Relaxed point defects in MgHg3Se4 (P-43m)

Each is one defect in a periodic cell, named by the atoms that it adds and removes. Nearby atoms may have rearranged, and its site needn't be the most stable one. Unless it was free, the lattice is the bulk crystal's, which may come from another functional.

One interstitial O atom (Hg18Mg6OSe24, charge +3, atomic moments summing to 0.7 μB), loosely relaxed in r2SCAN+rVV10:
49
Lattice="-6.0885 -6.0885 6.0885 -6.0885 6.0885 6.0885 -6.0885 0 -12.1769" pbc="T T T"
Se -7.674 1.362 -7.577
Hg -9.107 -1.681 -6.083
Mg -6.01 0.15 -6.055
Hg -9.206 2.915 -6.014
O -10.705 -4.891 -5.494
Se -13.669 -1.428 -4.591
Se -10.739 1.366 -4.48
Se -7.303 -1.372 -4.409
Hg -12.008 3.319 -3.384
Hg -6.008 2.928 -2.983
Hg -3.077 -0.109 -2.939
Hg -9 0.062 -2.899
Hg -12.591 -2.808 -2.705
Se -10.673 -1.501 -1.528
Se -4.736 -1.541 -1.507
Se -7.689 -4.585 -1.377
Se -7.592 1.581 -1.363
Se -10.813 4.534 -1.406
Se -13.992 1.394 -1.305
Mg -12.175 -0.074 -0.028
Mg -6.12 -0.007 -0.004
Hg -9.183 -2.89 0.161
Hg -9.15 3.1 0.163
Se -15.129 1.435 0.767
Se -10.671 1.373 1.431
Se -4.651 1.561 1.374
Se -10.597 -4.594 1.542
Se -13.639 -1.613 1.48
Se -1.522 -1.315 1.453
Se -7.57 4.673 1.523
Se -7.491 -1.488 1.568
Hg -6.279 -3.429 2.922
Hg -3.276 0.035 2.937
Hg -6.241 2.902 2.968
Hg -9.152 -0.111 3.068
Hg -12.058 2.679 3.157
Hg -14.843 -0.53 3.508
Se -4.865 -1.465 4.476
Se -10.797 -1.431 4.62
Se -7.702 1.492 4.612
Se -7.702 -4.617 4.697
Se -4.742 4.383 4.659
Hg -9.108 3.184 6.039
Hg -9.175 -2.893 6.068
Mg -6.172 0.098 6.064
Mg -12.171 0.089 6.151
Se -10.573 1.505 7.561
Hg -9.437 -0.283 9.118
Mg -12.114 0.059 12.08

One interstitial Cl atom (ClHg18Mg6Se24, charge -1), relaxed in r2SCAN+rVV10:
49
Lattice="-6.0885 -6.0885 6.0885 -6.0885 6.0885 6.0885 -6.0885 0 -12.1769" pbc="T T T"
Se -7.555 1.46 -7.619
Hg -9.206 -3 -6.152
Mg -12.186 -0.032 -6.065
Mg -6.103 0.02 -6.085
Hg -9.138 2.927 -6.096
Se -10.828 -4.59 -4.595
Se -7.596 -1.365 -4.588
Se -10.723 1.439 -4.603
Se -4.576 1.462 -4.631
Hg -3.024 -0.015 -3.105
Hg -12.193 3.072 -3.127
Hg -12.156 -2.98 -3.011
Hg -6.036 -2.986 -2.972
Hg -9.159 -0.004 -3
Hg -6.083 2.941 -3.036
Se -13.71 1.517 -1.695
Se -16.744 -1.481 -1.461
Se -7.596 -4.594 -1.367
Se -10.779 -1.39 -1.394
Se -4.553 -1.429 -1.448
Se -7.546 1.435 -1.441
Se -10.732 4.547 -1.437
Hg -9.163 -2.991 -0.017
Mg -6.074 -0.009 0.042
Hg -9.047 3.054 0.014
Mg -12.286 0.113 0.118
Se -1.49 -1.451 1.413
Se -13.693 -1.706 1.512
Se -7.545 -1.498 1.49
Cl -13.643 1.454 1.461
Se -10.485 1.521 1.547
Se -4.609 1.499 1.491
Se -7.494 4.608 1.501
Hg -6.083 -3.072 3.025
Hg -3.018 0.004 3.002
Hg -15.288 -0.088 3.088
Hg -9.053 -0.012 3.079
Hg -6.059 3.05 3.096
Se -4.638 -1.438 4.546
Se -7.584 -4.61 4.565
Se -10.702 -1.491 4.572
Se -7.528 1.485 4.652
Mg -6.098 -6.065 6.046
Hg -9.158 -3.063 6.042
Mg -12.17 -0.003 6.071
Hg -9.13 3.02 6.093
Se -7.592 -1.529 7.527
Se -10.709 1.476 7.535
Hg -9.146 -0.028 9.057

One interstitial Cl atom (ClHg18Mg6Se24, charge +1), relaxed in r2SCAN+rVV10:
49
Lattice="-6.0885 -6.0885 6.0885 -6.0885 6.0885 6.0885 -6.0885 0 -12.1769" pbc="T T T"
Hg -9.119 0.016 -9.143
Se -7.563 1.552 -7.641
Hg -9.536 2.749 -6.444
Hg -9.139 -3.072 -6.249
Mg -6.19 -0.069 -6.182
Se -4.463 1.246 -4.818
Se -10.796 -4.477 -4.677
Se -7.722 -1.433 -4.664
Se -10.779 1.403 -4.601
Hg -12.353 -2.881 -3.25
Hg -6.071 -2.929 -3.251
Hg -6.131 2.244 -3.191
Hg -12.32 3.01 -3.166
Hg -9.328 -0.156 -2.98
Hg -2.909 -0.116 -3.042
Hg -15.139 0.16 -3.005
Se -10.793 4.62 -1.654
Se -4.615 -1.471 -1.562
Se -7.584 -4.345 -1.524
Se -10.988 -1.474 -1.42
Se -7.726 1.296 -1.423
Se -13.537 1.457 -1.402
Hg -9.143 3.199 -0.204
Hg -9.265 -2.88 -0.042
Mg -6.119 -0.109 -0.01
Mg -0.039 -0.009 0.019
Mg -12.298 -0.161 0.394
Cl -14.349 -1.169 1.052
Se -10.666 1.613 1.331
Se -7.541 4.652 1.284
Se -1.58 -1.483 1.418
Se -4.679 1.433 1.449
Se -7.658 -1.463 1.494
Hg -8.899 0.437 2.869
Hg -6.022 3.212 2.866
Hg -6.083 -2.962 2.991
Se -12.255 -1.257 3.104
Hg -15.51 0.441 3.3
Se -7.531 -4.61 4.534
Se -4.641 -1.432 4.576
Se -10.387 -1.123 4.625
Se -7.435 1.706 4.592
Mg -12.209 0.124 5.936
Hg -9.238 -3.247 5.968
Mg -6.188 -0.009 6.038
Hg -9.253 2.989 6.046
Se -7.82 -1.426 7.41
Se -10.753 1.492 7.581
Se -10.728 -1.375 10.603

One interstitial Cl atom (ClHg18Mg6Se24, charge +3), loosely relaxed in r2SCAN+rVV10:
49
Lattice="-6.0885 -6.0885 6.0885 -6.0885 6.0885 6.0885 -6.0885 0 -12.1769" pbc="T T T"
Se -7.54 -1.391 -10.522
Hg -9.064 0.047 -8.832
Se -7.536 1.661 -7.496
Hg -9.108 3.472 -6.313
Hg -8.862 -2.824 -6.182
Mg -6.186 -0.003 -6.037
Mg -12.102 0.093 -5.959
Se -10.659 -4.465 -4.794
Se -10.454 1.568 -4.68
Se -4.473 1.25 -4.587
Se -7.796 -1.213 -4.446
Hg -12.443 2.545 -3.415
Hg -12.333 -3.086 -3.329
Hg -6.711 -2.942 -2.885
Hg -2.796 -0.021 -2.746
Hg -9.537 0.063 -2.722
Se -4.6 -1.674 -1.776
Se -13.872 1.41 -1.561
Se -11.128 4.394 -1.533
Se -11.029 -1.56 -1.367
Se -7.924 1.301 -0.901
Hg -9.307 -3.201 -0.297
Mg -5.878 -0.174 -0.194
Mg -0.024 0.002 0.008
Hg -9.222 3.964 0.021
Mg -12.29 0.185 0.098
Se -8.662 0.243 1.121
Se -7.431 -1.78 1.163
Cl -11.241 1.937 1.214
Se -4.403 1.26 1.347
Se -13.881 -1.242 1.598
Se -7.428 4.573 1.641
Hg -12.197 -3.033 1.967
Hg -6.146 2.432 2.766
Hg -15.976 0.038 3.144
Hg -5.896 -3.21 3.225
Hg -9.22 0.087 4.308
Se -10.986 -1.636 4.422
Se -13.865 1.205 4.471
Se -4.965 4.451 4.457
Se -4.67 -1.434 4.665
Se -7.599 -4.444 4.777
Se -7.505 1.756 4.891
Mg -12.25 -0.038 6.045
Hg -9.336 -2.815 6.149
Hg -9.304 3.475 6.325
Se -10.765 1.54 7.443
Se -7.707 -1.317 7.581
Hg -9.488 -0.082 9.191

One interstitial Cl atom (ClHg18Mg6Se24, atomic moments summing to 0.7 μB), relaxed in r2SCAN+rVV10:
49
Lattice="-6.0885 -6.0885 6.0885 -6.0885 6.0885 6.0885 -6.0885 0 -12.1769" pbc="T T T"
Hg -9.117 -0.05 -9.129
Se -7.536 1.511 -7.66
Hg -9.591 2.676 -6.577
Hg -9.148 -3.085 -6.181
Mg -6.164 -0.009 -6.109
Se -4.495 1.356 -4.708
Se -10.643 -4.589 -4.557
Se -7.695 -1.426 -4.633
Se -10.747 1.439 -4.599
Hg -6.192 2.594 -3.264
Hg -6.065 -2.953 -3.204
Hg -12.175 -2.948 -3.191
Hg -12.296 3.099 -3.195
Hg -2.895 -0.053 -2.989
Hg -9.267 -0.1 -2.95
Hg -15.188 0.055 -2.922
Se -10.806 4.626 -1.564
Se -4.589 -1.46 -1.545
Se -13.556 1.539 -1.488
Se -7.563 -4.229 -1.371
Se -10.948 -1.406 -1.379
Se -7.637 1.37 -1.449
Hg -9.204 3.076 -0.152
Mg -6.087 -0.067 -0.009
Mg -18.143 -0.019 -0.007
Hg -9.261 -2.785 0.075
Mg -12.41 -0.081 0.326
Cl -14.561 -1.091 0.477
Se -7.637 4.72 1.235
Se -1.529 -1.427 1.353
Se -4.575 1.419 1.417
Se -10.669 1.543 1.415
Se -7.616 -1.369 1.565
Hg -6.211 3.062 2.646
Hg -6.066 -3.009 2.921
Se -12.761 -0.996 2.884
Hg -9.175 0.158 3.144
Hg -15.253 0.226 3.382
Se -4.81 4.574 4.336
Se -7.473 1.609 4.533
Se -7.435 -4.612 4.575
Se -4.639 -1.475 4.588
Se -10.595 -1.462 4.672
Mg -12.162 0.128 5.927
Hg -9.049 -3.142 6.05
Mg -6.146 0.011 6.048
Hg -9.17 2.995 6.016
Se -7.652 -1.419 7.537
Se -10.663 1.473 7.555

One interstitial Cl atom (ClHg18Mg6Se24, charge +2, atomic moments summing to 0.6 μB), loosely relaxed in r2SCAN+rVV10:
49
Lattice="-6.0885 -6.0885 6.0885 -6.0885 6.0885 6.0885 -6.0885 0 -12.1769" pbc="T T T"
Hg -9.165 0.018 -9.067
Se -7.619 1.515 -7.537
Se -10.728 -1.359 -7.426
Hg -9.226 3.06 -6.166
Hg -9.184 -3.134 -6.102
Mg -6.192 0.032 -6.006
Mg -12.244 0.087 -5.955
Se -10.894 -4.477 -4.612
Se -7.706 -1.481 -4.617
Se -10.747 1.602 -4.557
Se -4.712 1.575 -4.602
Hg -3.056 0.079 -3.221
Hg -9.269 -0.005 -3.089
Hg -12.367 -2.922 -3.009
Hg -12.335 3.057 -3.038
Hg -6.403 -2.741 -2.747
Se -7.555 1.532 -1.679
Se -4.538 -1.413 -1.556
Se -10.809 -1.411 -1.454
Se -13.776 1.47 -1.541
Se -10.851 4.675 -1.493
Hg -9.471 -3.484 -0.509
Hg -8.952 3.293 -0.42
Mg -6.087 0.064 -0.154
Mg -0.131 0.059 0.014
Mg -12.202 0.217 0.033
Se -7.253 -2.047 1.104
Se -8.716 -0.275 1.175
Se -13.749 -1.353 1.337
Cl -11.017 1.815 1.286
Se -1.57 -1.409 1.522
Se -7.645 4.569 1.469
Se -4.802 1.395 1.603
Hg -15.528 -0.112 2.791
Hg -12.286 -2.802 2.905
Hg -6.169 3.08 3.103
Hg -6.106 -3.03 3.476
Hg -9.186 0.003 3.726
Se -13.702 1.293 4.378
Se -4.731 4.665 4.641
Se -7.783 -4.603 4.664
Se -10.88 -1.557 4.793
Se -7.62 1.674 4.84
Mg -12.29 0.076 6.176
Hg -9.3 -3.167 6.308
Hg -9.356 3.145 6.31
Se -7.725 -1.443 7.549
Se -10.884 1.563 7.699
Hg -9.282 -0.022 9.116

One interstitial Cl atom (ClHg18Mg6Se24, charge +4, atomic moments summing to 0.6 μB), loosely relaxed in r2SCAN+rVV10:
49
Lattice="-6.0885 -6.0885 6.0885 -6.0885 6.0885 6.0885 -6.0885 0 -12.1769" pbc="T T T"
Se -7.471 -1.454 -10.516
Hg -8.984 -0.029 -8.86
Se -7.628 1.683 -7.445
Hg -9.144 3.615 -6.32
Hg -8.878 -2.722 -6.159
Mg -12.127 0.078 -6.021
Mg -6.194 0.109 -5.968
Se -10.651 -4.463 -4.752
Se -10.517 1.602 -4.717
Se -7.716 -1.254 -4.383
Se -4.487 1.311 -4.447
Hg -12.389 -3.193 -3.286
Hg -12.466 2.423 -3.299
Hg -9.738 -0.126 -2.969
Hg -6.681 -3.046 -2.828
Hg -2.52 -0.119 -2.778
Se -4.52 -1.679 -1.904
Se -13.978 1.413 -1.497
Se -11.202 4.418 -1.425
Se -11.067 -1.529 -1.319
Se -7.907 1.304 -1.032
Mg -5.761 -0.078 -0.425
Hg -9.424 -3.193 -0.191
Mg -12.376 0.213 0.119
Hg -9.29 4.051 0.101
Se -8.481 0.335 1
Se -7.304 -1.66 1.081
Se -4.321 1.247 1.267
Cl -11.155 1.783 1.348
Se -13.936 -1.22 1.639
Se -7.357 4.445 1.59
Hg -12.232 -2.976 2.032
Hg -6.051 2.207 2.8
Hg -16.083 0.004 3.167
Hg -5.811 -3.38 3.251
Hg -9.288 0.128 4.281
Se -5.002 4.461 4.422
Se -11.048 -1.59 4.454
Se -4.675 -1.447 4.615
Se -13.964 1.234 4.58
Se -7.613 -4.413 4.794
Se -7.525 1.758 4.833
Mg -6.109 -6.063 6.108
Mg -12.282 0.019 6.09
Hg -9.388 -2.704 6.179
Hg -9.285 3.642 6.253
Se -10.686 1.583 7.372
Se -7.664 -1.337 7.601
Hg -9.511 -0.114 9.115

One interstitial Fe atom (FeHg18Mg6Se24, charge +2, atomic moments summing to 3.7 μB), relaxed in r2SCAN+rVV10:
49
Lattice="-6.0885 -6.0885 6.0885 -6.0885 6.0885 6.0885 -6.0885 0 -12.1769" pbc="T T T"
Se -7.586 -1.503 -10.664
Se -7.558 1.403 -7.607
Hg -9.091 -2.825 -6.091
Mg -12.139 0.006 -6.069
Hg -9.113 2.838 -6.059
Mg -6.074 0.019 -6.048
Se -10.61 -4.625 -4.621
Se -13.574 -1.564 -4.646
Se -7.47 -1.501 -4.546
Se -10.688 1.428 -4.516
Hg -12.077 3.14 -3.098
Hg -9.015 -0.021 -3.032
Hg -3.115 0.018 -3.044
Hg -5.883 2.935 -2.868
Hg -12.255 -2.91 -2.821
Se -10.591 -1.463 -1.455
Se -4.632 -1.452 -1.474
Se -7.57 1.528 -1.452
Se -16.675 -1.427 -1.414
Se -13.702 1.428 -1.433
Se -10.703 4.552 -1.377
Mg -12.08 0.005 0.017
Mg -6.072 0.046 0.025
Mg -0.047 -0.002 0.043
Hg -9.022 -2.994 0.05
Fe -15.207 0.009 0.059
Hg -9.053 3.067 0.116
Se -10.669 -4.547 1.446
Se -13.686 -1.459 1.455
Se -7.47 -1.479 1.529
Se -10.623 1.469 1.51
Se -4.578 1.549 1.486
Se -7.535 4.676 1.551
Hg -9.002 0.028 3.033
Hg -3.105 -0.021 2.986
Hg -6.194 2.958 2.998
Hg -6.107 -3.131 3.113
Hg -12.092 2.959 3.088
Hg -15.227 -0.051 3.242
Se -7.602 -4.647 4.628
Se -4.628 -1.469 4.584
Se -10.645 -1.387 4.596
Se -13.637 1.485 4.638
Se -7.549 1.518 4.692
Hg -9.142 -3.023 6.02
Mg -12.155 0.015 6.112
Hg -9.174 3.095 6.073
Se -10.687 1.514 7.575
Hg -9.074 -0.026 8.911

One interstitial Fe atom (FeHg18Mg6Se24, charge +4, atomic moments summing to 3.7 μB), relaxed in r2SCAN+rVV10:
49
Lattice="-6.0885 -6.0885 6.0885 -6.0885 6.0885 6.0885 -6.0885 0 -12.1769" pbc="T T T"
Se -7.621 1.421 -7.654
Hg -9.143 -2.984 -6.108
Mg -12.109 0 -6.096
Mg -6.178 0.002 -6.099
Hg -9.14 2.89 -6.113
Se -10.596 -4.823 -4.661
Se -13.544 -1.633 -4.719
Se -4.654 1.526 -4.724
Se -7.563 -1.552 -4.628
Se -10.664 1.435 -4.554
Hg -12.012 3.286 -3.366
Hg -9.006 -0.039 -3.068
Hg -3.209 0.007 -3.096
Hg -5.797 2.859 -2.827
Hg -12.349 -2.815 -2.732
Se -10.551 -1.496 -1.48
Se -4.693 -1.466 -1.524
Se -16.669 -1.352 -1.454
Se -13.782 1.259 -1.455
Se -7.595 1.528 -1.507
Se -10.818 4.464 -1.383
Fe -15.231 -0.029 -0.013
Mg -12.012 -0.029 -0.004
Mg -6.1 0.046 -0.014
Mg -0.183 -0.034 -0.02
Hg -9.007 -3.052 0.065
Hg -9.071 3.025 0.083
Se -13.792 -1.352 1.423
Se -7.497 -1.475 1.498
Se -1.639 -1.506 1.456
Se -10.613 1.439 1.501
Se -4.595 1.534 1.462
Se -7.609 4.698 1.487
Hg -6.388 2.846 2.807
Hg -8.996 0.005 3.042
Hg -3.196 -0.038 3.019
Hg -12.101 3 2.956
Hg -6.17 -3.091 3.109
Hg -15.261 -0.082 3.478
Se -7.665 -4.666 4.546
Se -4.63 -1.541 4.601
Se -10.66 -1.389 4.583
Se -13.607 1.522 4.586
Se -7.545 1.509 4.689
Hg -9.181 -3.067 5.967
Hg -9.262 3.039 5.978
Mg -12.18 0.013 6.08
Se -10.753 1.532 7.561
Hg -9.113 -0.088 8.655

One interstitial Fe atom (FeHg18Mg6Se24, atomic moments summing to 2.2 μB), loosely relaxed in r2SCAN+rVV10:
49
Lattice="-6.0885 -6.0885 6.0885 -6.0885 6.0885 6.0885 -6.0885 0 -12.1769" pbc="T T T"
Se -7.643 1.288 -7.663
Hg -9.105 -2.68 -6.17
Hg -8.985 2.95 -6.175
Mg -6.063 0.066 -6.045
Se -10.685 -4.517 -4.783
Se -10.717 1.556 -4.734
Se -13.493 -1.521 -4.529
Se -7.434 -1.497 -4.542
Se -13.446 4.531 -4.548
Hg -3.129 -0.07 -3.257
Hg -9.175 0.034 -3.298
Hg -12.086 -3.268 -2.864
Hg -5.963 2.748 -2.77
Hg -12.256 2.559 -2.641
Se -10.673 -1.42 -1.594
Se -4.715 -1.429 -1.588
Se -7.754 -4.661 -1.472
Se -7.747 1.45 -1.438
Se -10.744 4.584 -1.377
Se -14.156 1.116 -1.116
Mg -12.052 0.101 -0.055
Hg -9.029 -2.791 -0.049
Mg -6.121 0.066 -0.012
Hg -8.935 3.353 0.08
Fe -15.221 -0.572 0.383
Se -10.653 -4.454 1.404
Se -10.586 1.619 1.392
Se -4.635 1.645 1.403
Se -7.435 -1.482 1.549
Se -13.342 -1.441 1.57
Se -7.319 4.626 1.661
Hg -3.084 -0.069 2.613
Hg -9.159 -0.018 2.883
Hg -15.402 -0.175 3.03
Hg -12.203 2.763 3.118
Hg -6.053 -3.256 3.196
Hg -5.975 2.814 3.379
Se -4.64 -1.371 4.436
Se -7.812 -4.579 4.576
Se -10.75 -1.382 4.566
Se -7.745 1.443 4.677
Mg -6.266 -5.956 6.045
Mg -6.097 0.017 6.041
Hg -9.053 3.421 6.007
Hg -9.083 -2.776 6.072
Mg -12.214 0.096 6.09
Se -10.674 1.67 7.42
Hg -9.174 0.03 8.77
Se -10.759 -1.248 10.645

One interstitial Fe atom (FeHg18Mg6Se24, charge -2, atomic moments summing to 2.2 μB), relaxed in r2SCAN+rVV10:
49
Lattice="-6.0885 -6.0885 6.0885 -6.0885 6.0885 6.0885 -6.0885 0 -12.1769" pbc="T T T"
Se -7.529 1.521 -7.745
Se -10.523 -1.382 -7.487
Mg -5.963 0.315 -6.119
Hg -9.176 2.813 -6.137
Mg -12.095 0.045 -6.03
Hg -8.831 -2.683 -5.825
Se -11.059 -4.574 -4.983
Se -13.519 -1.596 -4.67
Se -13.663 4.479 -4.585
Se -10.835 1.649 -4.468
Se -7.201 -1.024 -4.432
Hg -9.044 0.254 -3.151
Hg -3.577 -0.03 -3.102
Hg -11.896 -2.994 -2.964
Hg -12.466 3.01 -2.611
Se -4.936 -1.722 -1.687
Se -10.236 -1.583 -1.554
Se -7.461 1.631 -1.454
Se -13.674 0.998 -1.444
Se -10.742 4.563 -1.28
Mg -11.767 -0.15 -0.146
Mg -5.999 -0.015 -0.095
Hg -8.942 3.079 0.164
Hg -8.665 -3.056 0.261
Fe -14.861 0.803 0.752
Se -13.625 -1.439 1.08
Se -4.607 1.556 1.403
Se -10.714 -4.23 1.505
Se -10.568 1.445 1.453
Se -7.299 -1.358 1.687
Se -7.596 4.714 1.701
Hg -13.17 2.098 2.263
Hg -3.046 0.027 2.857
Hg -12.377 -2.628 3.064
Hg -15.509 -0.055 3.108
Hg -9.103 0.044 3.09
Hg -6.181 2.948 3.082
Hg -5.923 -3.099 3.3
Se -7.706 -4.75 4.395
Se -4.602 4.529 4.576
Se -10.652 -1.413 4.71
Se -7.591 1.488 4.754
Se -13.637 1.274 4.861
Hg -9.279 3.286 5.948
Mg -6.291 5.924 5.919
Hg -8.994 -3.097 5.96
Mg -12.087 -0.003 6.32
Se -10.579 1.562 7.654
Hg -9.161 -0.24 8.917

One interstitial Fe atom (FeHg18Mg6Se24, charge -4, atomic moments summing to 2.1 μB), relaxed in r2SCAN+rVV10:
49
Lattice="-6.0885 -6.0885 6.0885 -6.0885 6.0885 6.0885 -6.0885 0 -12.1769" pbc="T T T"
Hg -8.633 0.324 -9.148
Se -8.207 1.725 -7.044
Hg -9.05 -2.655 -6.741
Mg -6.168 0.448 -6.074
Hg -10.03 3.173 -5.386
Se -10.237 -4.427 -5.23
Se -7.5 -1.305 -4.691
Se -13.326 -1.889 -4.589
Se -11.402 1.447 -4.028
Hg -3.177 -0.073 -3.39
Hg -9.288 -0.029 -3.287
Hg -9.989 5.252 -3.344
Hg -6.469 -3.179 -3.168
Hg -11.685 -4.415 -2.655
Hg -13.001 3.399 -2.305
Se -10.511 -1.794 -1.753
Se -4.741 -1.467 -1.681
Se -7.681 1.483 -1.514
Se -13.711 0.522 -1.216
Se -10.717 4.648 -0.934
Hg -8.975 -3.223 -0.174
Mg -11.592 -0.244 -0.114
Mg -6.071 0.073 -0.106
Hg -8.871 3.133 0.201
Fe -15.139 -0.491 0.37
Se -13.178 -1.73 1.156
Se -1.298 -1.121 1.24
Se -7.514 -1.474 1.341
Se -4.579 1.492 1.405
Se -10.624 1.527 1.483
Se -10.704 -4.314 1.588
Se -7.263 4.668 1.624
Hg -9.031 -0.002 2.952
Hg -6.011 -2.906 3.143
Hg -5.829 2.861 3.304
Hg -12.389 -2.727 3.382
Se -7.695 -4.531 4.322
Se -4.776 -0.96 4.336
Se -13.703 1.149 4.45
Se -10.571 -1.329 4.723
Se -7.661 1.558 4.703
Mg -5.998 -5.728 5.768
Hg -9.118 3.464 6.048
Hg -9.031 -3.026 6.093
Mg -12.055 0.211 6.145
Mg -6.22 -0.011 6.203
Se -10.504 1.683 7.585
Hg -8.821 -0.127 8.67
Se -10.61 -1.24 10.534

One interstitial Fe atom (FeHg18Mg6Se24, charge -3, atomic moments summing to 1.2 μB), relaxed in r2SCAN+rVV10:
49
Lattice="-6.0885 -6.0885 6.0885 -6.0885 6.0885 6.0885 -6.0885 0 -12.1769" pbc="T T T"
Hg -8.521 0.056 -9.401
Se -7.756 1.607 -7.501
Hg -9.048 -2.781 -6.472
Mg -6.138 0.272 -5.996
Se -10.624 -4.569 -4.969
Hg -10.593 3.458 -4.884
Se -13.513 -1.796 -4.69
Se -7.538 -1.416 -4.671
Se -11.355 1.156 -4.096
Hg -2.944 -0.001 -3.549
Hg -9.082 0.167 -3.251
Hg -6.199 -3.046 -2.985
Hg -11.985 -3.456 -2.946
Hg -12.562 3.667 -2.003
Se -4.594 -1.329 -1.758
Se -10.446 -1.632 -1.68
Se -7.505 1.614 -1.631
Se -16.579 -1.323 -1.536
Se -14.094 0.882 -0.894
Se -10.045 5.232 -0.549
Mg -6.079 0.049 -0.169
Hg -9.118 -3.35 -0.104
Mg -11.91 -0.238 -0.132
Hg -9.004 2.885 0.105
Fe -15.387 -0.505 0.541
Se -13.483 -1.962 0.851
Se -7.525 -1.523 1.249
Se -10.732 1.421 1.449
Se -4.585 1.343 1.459
Se -7.24 4.44 1.602
Se -10.786 -4.313 1.698
Hg -8.997 -0.05 2.855
Hg -5.982 -2.88 3.012
Hg -15.717 -0.681 3.045
Hg -12.342 -2.346 3.111
Hg -5.76 2.859 3.369
Se -7.66 -4.465 4.302
Se -4.511 -1.172 4.349
Se -13.65 1.295 4.416
Se -7.601 1.401 4.615
Se -10.566 -1.3 4.694
Mg -6.155 -5.92 5.715
Hg -9.289 3.156 5.875
Hg -9.211 -3.169 6.063
Mg -6.107 -0.133 6.06
Mg -12.184 0.078 6.135
Se -7.458 4.594 7.124
Se -10.619 1.573 7.533
Hg -8.837 -0.027 8.837

One interstitial Fe atom (FeHg18Mg6Se24, charge -1, atomic moments summing to 2.9 μB), loosely relaxed in r2SCAN+rVV10:
49
Lattice="-6.0885 -6.0885 6.0885 -6.0885 6.0885 6.0885 -6.0885 0 -12.1769" pbc="T T T"
Se -7.601 1.093 -7.742
Hg -9.027 2.739 -6.386
Hg -8.993 -2.654 -6.253
Mg -6.024 0.06 -6.009
Se -10.77 -4.36 -4.75
Se -10.847 1.607 -4.836
Se -13.559 -1.599 -4.492
Se -7.406 -1.513 -4.508
Se -13.412 4.364 -4.411
Hg -9.307 0.003 -3.498
Hg -3.015 0.019 -3.36
Hg -12.045 -3.269 -2.683
Hg -6.087 2.765 -2.707
Hg -11.44 2.125 -1.997
Se -7.694 -4.638 -1.459
Se -10.664 -1.383 -1.529
Se -4.617 -1.278 -1.524
Se -10.638 4.88 -1.538
Se -7.854 1.407 -1.444
Se -14.37 1.139 -1.25
Hg -9.025 -2.815 -0.053
Mg -12.151 0.278 -0.135
Hg -9.018 3.481 -0.058
Fe -15.165 -0.815 0.003
Mg -6.197 0.089 0.031
Mg -0.128 0.016 0.124
Se -10.631 1.714 1.443
Se -10.697 -4.397 1.473
Se -13.43 -1.356 1.522
Se -4.745 1.665 1.496
Se -7.418 -1.546 1.602
Se -7.339 4.523 1.669
Hg -3.089 -0.1 2.347
Hg -9.221 -0.046 2.727
Hg -15.317 0.121 2.764
Hg -12.038 2.859 3.34
Hg -6.019 -3.284 3.422
Hg -6.001 2.745 3.695
Se -4.604 -1.313 4.429
Se -10.785 -1.373 4.545
Se -7.791 -4.661 4.714
Se -7.87 1.311 4.733
Hg -8.993 3.432 6.006
Hg -9.181 -2.805 6.071
Mg -6.155 -0.083 6.067
Mg -12.248 0.046 6.144
Se -10.812 1.76 7.413
Hg -9.083 0.223 8.526
Se -10.832 -1.177 10.519

One interstitial Fe atom (FeHg18Mg6Se24, charge +1, atomic moments summing to 2.9 μB), loosely relaxed in r2SCAN+rVV10:
49
Lattice="-6.0885 -6.0885 6.0885 -6.0885 6.0885 6.0885 -6.0885 0 -12.1769" pbc="T T T"
Se -7.592 1.347 -7.652
Hg -9.118 -2.792 -6.105
Mg -12.14 0.008 -6.096
Mg -6.073 0.032 -6.063
Hg -9.062 2.844 -6.066
Se -10.797 -4.469 -4.782
Se -13.516 -1.551 -4.591
Se -7.461 -1.501 -4.558
Se -10.727 1.495 -4.553
Se -13.591 4.532 -4.594
Hg -9.056 0.017 -3.132
Hg -3.163 -0.003 -3.144
Hg -12.209 2.988 -2.906
Hg -12.154 -3.039 -2.795
Hg -5.96 3.028 -2.812
Se -10.532 -1.468 -1.506
Se -4.641 -1.464 -1.496
Se -7.599 1.5 -1.463
Se -16.623 -1.387 -1.366
Se -13.761 1.391 -1.362
Se -10.71 4.531 -1.358
Mg -12.027 -0.01 -0.051
Mg -0.086 0.013 -0.038
Mg -6.07 0.052 0.007
Hg -9.029 -2.995 0.084
Hg -9.014 3.082 0.133
Fe -15.206 -0.013 0.575
Se -13.48 -1.586 1.343
Se -10.732 -4.501 1.466
Se -7.44 -1.491 1.529
Se -10.651 1.494 1.493
Se -4.628 1.616 1.462
Se -7.484 4.643 1.584
Hg -3.085 -0.014 2.801
Hg -9.013 0.036 2.97
Hg -12.167 2.914 3.124
Hg -6.066 -3.144 3.167
Hg -15.312 -0.095 3.162
Hg -6.027 3.083 3.204
Se -4.595 -1.397 4.511
Se -7.675 -4.654 4.565
Se -10.599 -1.367 4.621
Se -13.711 1.428 4.646
Se -7.553 1.508 4.648
Hg -9.068 -2.988 6.074
Mg -12.164 0.013 6.11
Hg -9.148 3.104 6.054
Se -10.68 1.518 7.562
Hg -9.076 -0.034 8.922
